Relaxed point defects in Y3IrC (Cmcm)

Each is one defect in a periodic cell, named by the atoms that it adds and removes. Nearby atoms may have rearranged, and its site needn't be the most stable one. Unless it was free, the lattice is the bulk crystal's, which may come from another functional.

One interstitial He atom (C4HeIr4Y12, net moment 0.6 μB), relaxed in r2SCAN with the lattice free:
21
Lattice="-1.8582 -6.2018 -0.1206 0.0045 -12.2226 9.0286 -9.3078 18.2458 -18.1782" pbc="T T T"
Y -9.311 10.462 -14.125
Y -9.31 5.093 -11.512
Ir -9.301 9.146 -11.519
Y -7.449 7.665 -9.774
C -9.281 6.038 -9.161
C -5.608 6.033 -9.145
Y -7.45 4.363 -8.74
He -9.283 -0.46 -7.004
Y -7.381 0.905 -7.018
Ir -5.579 3.004 -6.853
Y -5.575 -1.694 -5.203
C -7.461 -0.079 -4.741
Y -5.578 1.574 -4.165
Ir -5.582 -3.044 -2.445
Y -3.715 -0.937 -2.356
Y -3.717 -4.559 -0.778
Y -3.715 -7.787 0.408
Y -1.922 -5.133 2.134
Ir -0.006 -3.074 2.26
C -3.694 -12.301 4.307
Y -1.861 -10.655 4.842
